Relaxed structures: MgPt6Pd

In MgPt6Pd, every Pd atom was replaced by Cu, Zn or Ag. Each began in the structure of MgPt6Pd, and the atoms and the lattice relaxed within its symmetry.

MgPt6Pd (Fm-3m), relaxed in SG4 (VASP):
{"group": "Fm-3m", "cell": {"a": 7.801}, "sites": [["Mg", "4a", 0, 0, 0], ["Pd", "4b", 0, 0, 0.5], ["Pt", "24d", 0, 0.25, 0.25]]}

MgPt6Pd (Fm-3m), relaxed in LDA (VASP):
{"group": "Fm-3m", "cell": {"a": 7.771}, "sites": [["Mg", "4a", 0, 0, 0], ["Pd", "4b", 0, 0, 0.5], ["Pt", "24d", 0, 0.25, 0.25]]}

MgPt6Pd (Fm-3m), relaxed in rSCAN (VASP):
{"group": "Fm-3m", "cell": {"a": 7.861}, "sites": [["Mg", "4a", 0, 0, 0], ["Pd", "4b", 0, 0, 0.5], ["Pt", "24d", 0, 0.25, 0.25]]}

MgPt6Pd (Fm-3m), relaxed in WC (SIESTA):
{"group": "Fm-3m", "cell": {"a": 7.83}, "sites": [["Mg", "4a", 0, 0, 0], ["Pd", "4b", 0, 0, 0.5], ["Pt", "24d", 0, 0.25, 0.25]]}

MgPt6Cu (Fm-3m), relaxed in PBEsol (our DFT code):
{"group": "Fm-3m", "cell": {"a": 7.756}, "sites": [["Cu", "4b", 0, 0, 0.5], ["Mg", "4a", 0, 0, 0], ["Pt", "24d", 0, 0.25, 0.25]]}

MgPt6Cu (Fm-3m), relaxed in SG4 (VASP):
{"group": "Fm-3m", "cell": {"a": 7.746}, "sites": [["Cu", "4b", 0, 0, 0.5], ["Mg", "4a", 0, 0, 0], ["Pt", "24d", 0, 0.25, 0.25]]}

MgPt6Cu (Fm-3m), relaxed in LDA (VASP):
{"group": "Fm-3m", "cell": {"a": 7.714}, "sites": [["Cu", "4b", 0, 0, 0.5], ["Mg", "4a", 0, 0, 0], ["Pt", "24d", 0, 0.25, 0.25]]}

MgPt6Cu (Fm-3m), relaxed in rSCAN (VASP):
{"group": "Fm-3m", "cell": {"a": 7.801}, "sites": [["Cu", "4b", 0, 0, 0.5], ["Mg", "4a", 0, 0, 0], ["Pt", "24d", 0, 0.25, 0.25]]}

MgPt6Cu (Fm-3m), relaxed in HSE06 (our DFT code):
{"group": "Fm-3m", "cell": {"a": 7.784}, "sites": [["Cu", "4b", 0, 0, 0.5], ["Mg", "4a", 0, 0, 0], ["Pt", "24d", 0, 0.25, 0.25]]}

MgPt6Cu (Fm-3m), relaxed in WC (SIESTA):
{"group": "Fm-3m", "cell": {"a": 7.773}, "sites": [["Cu", "4b", 0, 0, 0.5], ["Mg", "4a", 0, 0, 0], ["Pt", "24d", 0, 0.25, 0.25]]}

MgPt6Zn (Fm-3m), relaxed in SG4 (VASP):
{"group": "Fm-3m", "cell": {"a": 7.774}, "sites": [["Mg", "4a", 0, 0, 0], ["Pt", "24d", 0, 0.25, 0.25], ["Zn", "4b", 0, 0, 0.5]]}

MgPt6Zn (Fm-3m), relaxed in rSCAN (VASP):
{"group": "Fm-3m", "cell": {"a": 7.829}, "sites": [["Mg", "4a", 0, 0, 0], ["Pt", "24d", 0, 0.25, 0.25], ["Zn", "4b", 0, 0, 0.5]]}

MgPt6Zn (Fm-3m), relaxed in WC (SIESTA):
{"group": "Fm-3m", "cell": {"a": 7.805}, "sites": [["Mg", "4a", 0, 0, 0], ["Pt", "24d", 0, 0.25, 0.25], ["Zn", "4b", 0, 0, 0.5]]}

MgPt6Ag (Fm-3m), relaxed in PBEsol (our DFT code):
{"group": "Fm-3m", "cell": {"a": 7.86}, "sites": [["Ag", "4b", 0, 0, 0.5], ["Mg", "4a", 0, 0, 0], ["Pt", "24d", 0, 0.25, 0.25]]}

MgPt6Ag (Fm-3m), relaxed in SG4 (VASP):
{"group": "Fm-3m", "cell": {"a": 7.848}, "sites": [["Ag", "4b", 0, 0, 0.5], ["Mg", "4a", 0, 0, 0], ["Pt", "24d", 0, 0.25, 0.25]]}

MgPt6Ag (Fm-3m), relaxed in LDA (VASP):
{"group": "Fm-3m", "cell": {"a": 7.815}, "sites": [["Ag", "4b", 0, 0, 0.5], ["Mg", "4a", 0, 0, 0], ["Pt", "24d", 0, 0.25, 0.25]]}

MgPt6Ag (Fm-3m), relaxed in rSCAN (VASP):
{"group": "Fm-3m", "cell": {"a": 7.91}, "sites": [["Ag", "4b", 0, 0, 0.5], ["Mg", "4a", 0, 0, 0], ["Pt", "24d", 0, 0.25, 0.25]]}

MgPt6Ag (Fm-3m), relaxed in HSE06 (our DFT code):
{"group": "Fm-3m", "cell": {"a": 7.892}, "sites": [["Ag", "4b", 0, 0, 0.5], ["Mg", "4a", 0, 0, 0], ["Pt", "24d", 0, 0.25, 0.25]]}

MgPt6Ag (Fm-3m), relaxed in WC (SIESTA):
{"group": "Fm-3m", "cell": {"a": 7.884}, "sites": [["Ag", "4b", 0, 0, 0.5], ["Mg", "4a", 0, 0, 0], ["Pt", "24d", 0, 0.25, 0.25]]}
